Relaxed structures: P213 CoSi(100) on Pm-3m Ni3Si(100)

5 cells of CoSi(100) on 8 of Ni3Si(100), with [02-1] along [011]; the film is strained by +0.0% and +0.0% in the plane and +0.2% along its normal. The learned potential PET-MAD placed the film on the substrate, for up to three pairs of terminations. DFT then relaxed up to 6 Å on each side of the interface, with the rest of the substrate held and the rest of the film rigid, and the same atoms of each slab alone.

The interface (60 Co, 96 Ni and 92 Si atoms), relaxed in r2SCAN+rVV10:
248
Lattice="6.9158 6.9158 0 -6.9158 6.9158 0 0 0 40.32" pbc="T T F"
Ni -1.728 1.729 7.388
Ni 1.729 1.729 7.388
Ni -5.186 5.187 7.388
Ni -1.728 5.187 7.388
Ni 1.729 5.187 7.388
Ni 5.187 5.187 7.388
Ni -1.728 8.645 7.388
Ni 1.729 8.645 7.388
Si 0 0.001 7.523
Si -3.458 3.459 7.523
Si 0 3.459 7.523
Si 3.458 3.459 7.523
Si -3.458 6.917 7.523
Si 0 6.917 7.523
Si 3.458 6.917 7.523
Si 0 10.375 7.523
Ni -0.001 1.73 9.137
Ni -1.729 3.46 9.139
Ni 1.728 3.46 9.139
Ni -3.459 5.188 9.137
Ni -0.001 5.188 9.137
Ni 3.457 5.188 9.137
Ni -5.187 6.918 9.139
Ni -1.729 6.918 9.139
Ni 1.728 6.918 9.139
Ni 5.186 6.918 9.139
Ni -3.459 8.646 9.137
Ni -0.001 8.646 9.137
Ni 3.457 8.646 9.137
Ni -1.729 10.376 9.139
Ni 1.728 10.376 9.139
Ni -0.001 12.104 9.137
Ni -1.73 1.729 10.868
Ni 1.728 1.729 10.868
Si -3.456 3.458 10.882
Si 0.002 3.458 10.882
Ni -5.188 5.187 10.868
Ni -1.73 5.187 10.868
Ni 1.728 5.187 10.868
Ni 5.186 5.187 10.868
Si -6.914 6.916 10.882
Si -3.456 6.916 10.882
Si 0.002 6.916 10.882
Si 3.46 6.916 10.882
Ni -1.73 8.645 10.868
Ni 1.728 8.645 10.868
Si -3.456 10.374 10.882
Si 0.002 10.374 10.882
Ni 0 1.729 12.588
Ni -1.729 3.458 12.588
Ni 1.729 3.458 12.588
Ni -3.458 5.187 12.588
Ni 0 5.187 12.588
Ni 3.458 5.187 12.588
Ni -5.187 6.916 12.588
Ni -1.729 6.916 12.588
Ni 1.729 6.916 12.588
Ni 5.187 6.916 12.588
Ni -3.458 8.645 12.588
Ni 0 8.645 12.588
Ni 3.458 8.645 12.588
Ni -1.729 10.374 12.588
Ni 1.729 10.374 12.588
Ni 0 12.103 12.588
Si 0 0 14.317
Ni -1.729 1.729 14.317
Ni 1.729 1.729 14.317
Si -3.458 3.458 14.317
Si 0 3.458 14.317
Si 3.458 3.458 14.317
Ni -5.187 5.187 14.317
Ni -1.729 5.187 14.317
Ni 1.729 5.187 14.317
Ni 5.187 5.187 14.317
Si -3.458 6.916 14.317
Si 0 6.916 14.317
Si 3.458 6.916 14.317
Ni -1.729 8.645 14.317
Ni 1.729 8.645 14.317
Si 0 10.374 14.317
Ni -3.447 5.177 16.041
Ni 1.736 6.917 16.026
Ni 5.181 6.913 16.032
Ni 3.48 8.661 16.041
Ni 1.729 10.348 16.014
Ni -1.728 10.38 16.002
Ni 0.027 12.113 16.02
Ni 0.009 1.717 16.062
Ni -1.696 3.455 16.095
Ni 1.709 3.466 16.063
Ni -0.012 5.202 16.058
Ni 3.457 5.164 16.07
Ni -5.169 6.906 16.112
Ni -1.746 6.939 16.077
Ni -0.008 8.625 16.076
Ni -3.486 8.659 16.051
Si 3.45 6.943 17.594
Si 0.005 10.41 17.622
Si 0.089 6.899 17.726
Si 6.85 6.889 17.664
Si 3.438 10.336 17.67
Si -0.002 3.442 17.795
Si 3.47 3.476 17.779
Ni -1.752 5.217 17.83
Ni 1.699 5.195 17.82
Si -3.454 6.881 17.757
Ni 1.751 8.628 17.83
Ni -1.817 8.769 17.794
Ni 1.801 11.964 17.82
Ni -1.656 12.073 17.781
Ni -1.665 1.687 17.892
Ni 1.705 1.786 17.853
Ni 3.587 5.573 19.321
Ni -5.498 6.829 19.285
Ni -1.358 7.047 19.366
Ni -0.03 9.033 19.372
Ni -2.178 3.476 19.453
Ni 3.415 8.104 19.504
Ni -0.001 11.722 19.5
Ni 2.084 3.495 19.557
Ni -0.035 4.837 19.605
Ni -3.47 8.188 19.625
Ni 2.227 10.322 19.724
Ni 0 2.26 19.845
Ni -3.368 5.638 19.78
Ni 1.385 6.764 19.761
Ni 5.846 7.028 19.782
Ni -2.163 10.296 19.84
Si 1.662 12.143 21.135
Si 4.318 6.58 21.277
Co -5.346 7.69 21.337
Si 0.295 7.961 21.325
Co 0.179 10.285 21.348
Si -1.048 3.815 21.374
Co 2.885 4.826 21.396
Co -1.255 6.124 21.389
Co 4.388 8.957 21.356
Si -3.846 9.469 21.391
Si 0.843 5.47 21.919
Si -3.314 6.838 21.886
Si -0.514 1.276 21.995
Si 2.269 9.576 21.973
Si -1.865 11.015 22.024
Co -3.162 4.501 22.141
Co -1.763 8.659 22.107
Co -0.341 12.823 22.085
Co 0.998 3.172 22.198
Co 2.371 7.311 22.185
Co 4.208 5.718 23.435
Si -5.591 6.723 23.421
Co 0.028 7.078 23.432
Co -4.08 8.479 23.444
Co 1.434 11.258 23.394
Co -1.321 2.933 23.471
Si 2.686 3.965 23.508
Si -1.491 5.31 23.497
Si 4.091 8.095 23.467
Si -0.082 9.482 23.464
Si -0.657 11.996 24.249
Si 0.712 2.299 24.285
Si -3.462 3.681 24.264
Co 0.537 4.62 24.349
Co -3.616 5.989 24.323
Si 2.077 6.454 24.282
Co 6.096 7.366 24.331
Si -2.062 7.833 24.257
Co 1.917 8.763 24.335
Co -2.205 10.147 24.33
Co 2.925 4.792 25.617
Co -1.235 6.174 25.609
Co -5.373 7.548 25.599
Co 4.3 8.935 25.605
Co 0.157 10.326 25.597
Si -1.11 3.772 25.67
Si 4.429 6.543 25.659
Si 0.269 7.924 25.661
Si -3.869 9.305 25.662
Si 1.656 12.073 25.652
Si -0.505 1.27 26.473
Co 1.031 3.113 26.521
Co -3.118 4.496 26.521
Si 0.878 5.419 26.473
Si -3.271 6.802 26.473
Co 2.414 7.263 26.521
Co -1.735 8.646 26.521
Si 2.261 9.569 26.473
Si -1.888 10.952 26.473
Co -0.352 12.795 26.521
Co -1.341 2.932 27.797
Si 2.686 3.951 27.848
Si -1.463 5.334 27.848
Co 4.192 5.698 27.797
Si -5.613 6.717 27.848
Co 0.042 7.081 27.797
Si 4.069 8.101 27.848
Co -4.107 8.464 27.797
Si -0.08 9.484 27.848
Co 1.426 11.231 27.797
Si 0.697 2.308 28.659
Si -3.452 3.691 28.659
Co 0.547 4.613 28.699
Co -3.602 5.996 28.699
Si 2.08 6.457 28.659
Co 6.08 7.379 28.699
Si -2.069 7.841 28.659
Co 1.931 8.762 28.699
Co -2.219 10.145 28.699
Si -0.686 11.99 28.659
Si -1.113 3.784 30.032
Co 2.907 4.791 29.954
Co -1.242 6.174 29.954
Si 4.42 6.55 30.032
Co -5.392 7.557 29.954
Si 0.271 7.933 30.032
Co 4.291 8.94 29.954
Si -3.879 9.316 30.032
Co 0.141 10.324 29.954
Si 1.654 12.083 30.032
Si -0.511 1.264 30.847
Co 1.026 3.101 30.835
Co -3.124 4.484 30.835
Si 0.872 5.414 30.847
Si -3.278 6.797 30.847
Co 2.409 7.251 30.835
Co -1.741 8.634 30.835
Si 2.255 9.563 30.847
Si -1.895 10.946 30.847
Co -0.358 12.784 30.835
Co -1.377 2.948 32.113
Co 4.156 5.715 32.113
Co 0.006 7.098 32.113
Co -4.143 8.481 32.113
Co 1.389 11.247 32.113
Si 2.671 3.943 32.347
Si -1.479 5.326 32.347
Si -5.628 6.709 32.347
Si 4.054 8.092 32.347
Si -0.095 9.476 32.347
Co 0.582 4.584 32.923
Co -3.567 5.967 32.923
Co 6.115 7.35 32.923
Co 1.966 8.733 32.923
Co -2.184 10.116 32.923
Si 0.65 2.245 32.989
Si -3.5 3.628 32.989
Si 2.033 6.395 32.989
Si -2.117 7.778 32.989
Si -0.734 11.927 32.989

The strained slab of P213 CoSi(100) alone (60 Co and 60 Si atoms), relaxed in r2SCAN+rVV10:
120
Lattice="6.9158 6.9158 0 -6.9158 6.9158 0 0 0 25.6" pbc="T T F"
Si -1.088 3.877 6.969
Co 2.987 4.815 7.013
Si -5.237 5.26 6.969
Co -1.162 6.198 7.013
Si 4.445 6.643 6.969
Co -5.312 7.581 7.013
Si 0.295 8.026 6.969
Co 4.371 8.965 7.013
Si -3.854 9.41 6.969
Co 0.221 10.348 7.013
Si -0.486 1.294 7.601
Si 0.897 5.444 7.601
Si -3.253 6.827 7.601
Si 2.28 9.593 7.601
Si -1.87 10.976 7.601
Co 1.011 3.138 7.805
Co -3.138 4.521 7.805
Co 2.394 7.287 7.805
Co -1.755 8.67 7.805
Co -0.372 12.82 7.805
Co -1.311 2.959 9.087
Si 2.712 3.96 9.104
Si -1.437 5.343 9.104
Co 4.222 5.725 9.087
Si -5.587 6.726 9.104
Co 0.072 7.108 9.087
Si 4.095 8.11 9.104
Co -4.077 8.491 9.087
Si -0.054 9.493 9.104
Co 1.455 11.258 9.087
Si 0.72 2.299 9.914
Si -3.429 3.682 9.914
Si 2.103 6.448 9.914
Si -2.046 7.831 9.914
Si -0.663 11.981 9.914
Co 0.565 4.611 9.969
Co -3.584 5.994 9.969
Co 6.098 7.378 9.969
Co 1.949 8.761 9.969
Co -2.201 10.144 9.969
Si -1.095 3.775 11.303
Co 2.937 4.783 11.254
Co -1.213 6.166 11.254
Si 4.438 6.542 11.303
Co -5.362 7.549 11.254
Si 0.288 7.925 11.303
Co 4.32 8.933 11.254
Si -3.861 9.308 11.303
Co 0.17 10.316 11.254
Si 1.672 12.074 11.303
Si -0.492 1.268 12.114
Si 0.891 5.417 12.114
Si -3.258 6.8 12.114
Si 2.274 9.567 12.114
Si -1.875 10.95 12.114
Co 1.044 3.111 12.163
Co -3.105 4.494 12.163
Co 2.427 7.261 12.163
Co -1.722 8.644 12.163
Co -0.339 12.793 12.163
Co -1.328 2.93 13.438
Co 4.205 5.696 13.438
Co 0.055 7.079 13.438
Co -4.094 8.463 13.438
Co 1.438 11.229 13.438
Si 2.699 3.949 13.489
Si -1.451 5.332 13.489
Si -5.6 6.715 13.489
Si 4.082 8.099 13.489
Si -0.067 9.482 13.489
Si 0.71 2.306 14.3
Si -3.44 3.689 14.3
Co 0.56 4.611 14.34
Co -3.589 5.994 14.34
Si 2.093 6.456 14.3
Co 6.093 7.377 14.34
Si -2.056 7.839 14.3
Co 1.943 8.76 14.34
Co -2.206 10.143 14.34
Si -0.673 11.988 14.3
Co 2.92 4.789 15.595
Co -1.229 6.172 15.595
Co -5.379 7.555 15.595
Co 4.303 8.938 15.595
Co 0.154 10.322 15.595
Si -1.1 3.782 15.673
Si 4.433 6.548 15.673
Si 0.283 7.931 15.673
Si -3.866 9.315 15.673
Si 1.666 12.081 15.673
Si -0.499 1.262 16.488
Co 1.038 3.099 16.476
Co -3.111 4.483 16.476
Si 0.885 5.412 16.488
Si -3.265 6.795 16.488
Co 2.422 7.249 16.476
Co -1.728 8.632 16.476
Si 2.268 9.561 16.488
Si -1.882 10.944 16.488
Co -0.345 12.782 16.476
Co -1.364 2.946 17.754
Co 4.168 5.713 17.754
Co 0.019 7.096 17.754
Co -4.13 8.479 17.754
Co 1.402 11.245 17.754
Si 2.684 3.941 17.988
Si -1.466 5.324 17.988
Si -5.615 6.707 17.988
Si 4.067 8.091 17.988
Si -0.083 9.474 17.988
Si 0.662 2.243 18.63
Si -3.487 3.627 18.63
Co 0.595 4.582 18.564
Co -3.554 5.965 18.564
Si 2.046 6.393 18.63
Co 6.128 7.348 18.564
Si -2.104 7.776 18.63
Co 1.978 8.731 18.564
Co -2.171 10.114 18.564
Si -0.721 11.925 18.63

The interface (60 Co, 96 Ni and 92 Si atoms), relaxed in r2SCAN+rVV10:
248
Lattice="6.9158 6.9158 0 -6.9158 6.9158 0 0 0 40.32" pbc="T T F"
Ni -0.001 1.729 7.4
Ni -1.73 3.459 7.4
Ni 1.728 3.459 7.4
Ni -3.459 5.187 7.4
Ni -0.001 5.187 7.4
Ni 3.456 5.187 7.4
Ni -5.188 6.917 7.4
Ni -1.73 6.917 7.4
Ni 1.728 6.917 7.4
Ni 5.186 6.917 7.4
Ni -3.459 8.645 7.4
Ni -0.001 8.645 7.4
Ni 3.456 8.645 7.4
Ni -1.73 10.375 7.4
Ni 1.728 10.375 7.4
Ni -0.001 12.102 7.4
Si 0 0.001 8.999
Ni -1.73 1.73 9.043
Ni 1.728 1.73 9.043
Si -3.457 3.459 8.999
Si 0 3.459 8.999
Si 3.458 3.459 8.999
Ni -5.188 5.187 9.043
Ni -1.73 5.187 9.043
Ni 1.728 5.187 9.043
Ni 5.186 5.187 9.043
Si -3.457 6.917 8.999
Si 0 6.917 8.999
Si 3.458 6.917 8.999
Ni -1.73 8.645 9.043
Ni 1.728 8.645 9.043
Si 0 10.375 8.999
Ni 0 1.729 10.752
Ni -1.73 3.458 10.753
Ni 1.728 3.458 10.753
Ni -3.458 5.187 10.752
Ni 0 5.187 10.752
Ni 3.457 5.187 10.752
Ni -5.188 6.916 10.753
Ni -1.73 6.916 10.753
Ni 1.728 6.916 10.753
Ni 5.186 6.916 10.753
Ni -3.458 8.645 10.752
Ni 0 8.645 10.752
Ni 3.457 8.645 10.752
Ni -1.73 10.374 10.753
Ni 1.728 10.374 10.753
Ni 0 12.102 10.752
Si 0 0 12.467
Ni -1.729 1.729 12.467
Ni 1.729 1.729 12.467
Si -3.458 3.458 12.467
Si 0 3.458 12.467
Si 3.458 3.458 12.467
Ni -5.187 5.187 12.467
Ni -1.729 5.187 12.467
Ni 1.729 5.187 12.467
Ni 5.187 5.187 12.467
Si -3.458 6.916 12.467
Si 0 6.916 12.467
Si 3.458 6.916 12.467
Ni -1.729 8.645 12.467
Ni 1.729 8.645 12.467
Si 0 10.374 12.467
Ni 0 1.729 14.197
Ni -1.729 3.458 14.197
Ni 1.729 3.458 14.197
Ni -3.458 5.187 14.197
Ni 0 5.187 14.197
Ni 3.458 5.187 14.197
Ni -5.187 6.916 14.197
Ni -1.729 6.916 14.197
Ni 1.729 6.916 14.197
Ni 5.187 6.916 14.197
Ni -3.458 8.645 14.197
Ni 0 8.645 14.197
Ni 3.458 8.645 14.197
Ni -1.729 10.374 14.197
Ni 1.729 10.374 14.197
Ni 0 12.103 14.197
Si 0.014 0.024 15.915
Ni -1.695 1.732 15.916
Si -3.437 3.468 15.889
Si -0.012 3.481 15.913
Ni 1.725 5.104 15.912
Ni -1.743 5.299 15.946
Si -3.506 6.915 15.932
Si 0.018 6.937 15.873
Si 3.477 6.91 15.864
Ni 1.726 8.67 15.908
Si -3.43 10.378 15.927
Si -0.025 10.35 15.896
Ni -1.692 12.104 15.933
Ni 1.704 12.123 15.94
Ni 1.742 1.758 15.966
Ni -1.759 8.558 15.953
Ni 1.804 6.878 17.475
Ni -1.713 3.585 17.573
Ni 3.484 5.202 17.616
Ni 5.211 6.932 17.643
Ni 3.531 8.63 17.608
Ni -1.691 10.317 17.6
Ni 1.701 10.332 17.599
Ni -0.009 1.804 17.691
Ni -3.523 5.18 17.673
Ni 0.028 5.34 17.675
Ni -5.267 6.925 17.735
Ni 0.006 8.55 17.687
Ni -3.49 8.651 17.746
Ni 0.02 12.081 17.716
Ni 1.715 3.504 17.786
Ni -1.77 6.907 17.861
Si 3.442 3.477 19.204
Si 0.016 3.796 19.232
Si -3.53 6.933 19.227
Si 3.23 10.174 19.205
Si 6.725 6.983 19.319
Ni 1.829 8.236 19.302
Si 0.21 10.283 19.317
Ni -1.732 11.995 19.341
Ni -1.662 2.216 19.455
Si -0.153 6.865 19.475
Si 3.866 7.077 19.537
Ni 2.017 5.493 19.584
Ni -1.558 8.859 19.601
Ni 1.721 12.018 19.593
Ni 1.535 1.606 19.675
Ni -2.177 4.948 19.761
Co 0.009 5.151 21.134
Si 0.117 2.65 21.297
Co -4.125 6.564 21.303
Si 1.588 7.063 21.26
Co 5.508 7.751 21.303
Co 1.435 9.503 21.267
Co -2.763 10.665 21.254
Si -3.947 4.282 21.399
Si -2.748 8.336 21.351
Si -1.182 12.435 21.4
Si 2.051 4.415 21.89
Si -2.001 5.801 22.015
Si -6.207 7.162 21.983
Co -0.522 7.656 21.974
Si 3.488 8.579 21.987
Si -0.669 9.95 21.989
Co -1.887 3.461 22.082
Co 3.574 6.231 22.096
Co -4.726 9.046 22.169
Co 0.893 11.819 22.191
Co 1.243 6.081 23.341
Co -0.137 1.88 23.432
Si -0.235 4.3 23.406
Co -2.886 7.438 23.418
Si 1.121 8.488 23.416
Co 2.661 10.22 23.429
Co -1.519 11.56 23.444
Si -4.385 5.7 23.517
Si 5.264 7.031 23.471
Si -3.027 9.835 23.462
Si -2.22 2.65 24.248
Si 3.27 5.415 24.242
Si -0.826 6.815 24.22
Co 1.744 3.592 24.307
Co -2.353 4.962 24.299
Co 3.131 7.727 24.298
Si -5.016 8.191 24.282
Co -0.991 9.099 24.295
Si 0.536 10.946 24.28
Co 0.374 13.251 24.34
Si 0.099 2.748 25.642
Si -4.036 4.125 25.646
Co -0.013 5.148 25.567
Co -4.157 6.525 25.609
Si 1.483 6.896 25.631
Co 5.508 7.901 25.591
Si -2.656 8.281 25.643
Co 1.365 9.28 25.591
Co -2.791 10.668 25.591
Si -1.287 12.421 25.652
Co -1.909 3.464 26.501
Si 2.087 4.387 26.453
Si -2.062 5.771 26.453
Co 3.623 6.231 26.501
Si -6.212 7.154 26.453
Co -0.526 7.614 26.501
Si 3.47 8.537 26.453
Co -4.676 8.997 26.501
Si -0.679 9.92 26.453
Co 0.857 11.763 26.501
Co -0.132 1.9 27.776
Si -0.254 4.302 27.828
Si -4.404 5.686 27.828
Co 1.251 6.05 27.776
Si 5.278 7.069 27.828
Co -2.898 7.433 27.776
Si 1.129 8.452 27.828
Si -3.021 9.835 27.828
Co 2.635 10.199 27.776
Co -1.515 11.582 27.776
Si -2.243 2.659 28.639
Si 3.289 5.426 28.639
Si -0.86 6.809 28.639
Si -5.01 8.192 28.639
Si 0.523 10.958 28.639
Co 1.756 3.581 28.679
Co -2.393 4.964 28.679
Co 3.14 7.73 28.679
Co -1.01 9.114 28.679
Co 0.373 13.263 28.679
Co -0.033 5.142 29.933
Co -4.183 6.525 29.933
Co 5.5 7.909 29.933
Co 1.35 9.292 29.933
Co -2.799 10.675 29.933
Si 0.096 2.752 30.012
Si -4.053 4.135 30.012
Si 1.479 6.902 30.012
Si -2.67 8.285 30.012
Si -1.287 12.434 30.012
Co -1.915 3.453 30.814
Si 2.081 4.382 30.827
Si -2.069 5.765 30.827
Co 3.618 6.219 30.814
Si -6.218 7.148 30.827
Co -0.532 7.602 30.814
Si 3.464 8.531 30.827
Co -4.681 8.985 30.814
Si -0.686 9.914 30.827
Co 0.851 11.752 30.814
Co -0.168 1.916 32.093
Co 1.215 6.066 32.093
Co -2.934 7.449 32.093
Co 2.598 10.215 32.093
Co -1.551 11.598 32.093
Si -0.27 4.294 32.327
Si -4.419 5.678 32.327
Si 5.263 7.061 32.327
Si 1.114 8.444 32.327
Si -3.036 9.827 32.327
Co 1.791 3.552 32.903
Co -2.358 4.935 32.903
Co 3.174 7.701 32.903
Co -0.975 9.085 32.903
Co 0.408 13.234 32.903
Si -2.291 2.597 32.969
Si 3.242 5.363 32.969
Si -0.908 6.746 32.969
Si -5.057 8.129 32.969
Si 0.475 10.896 32.969
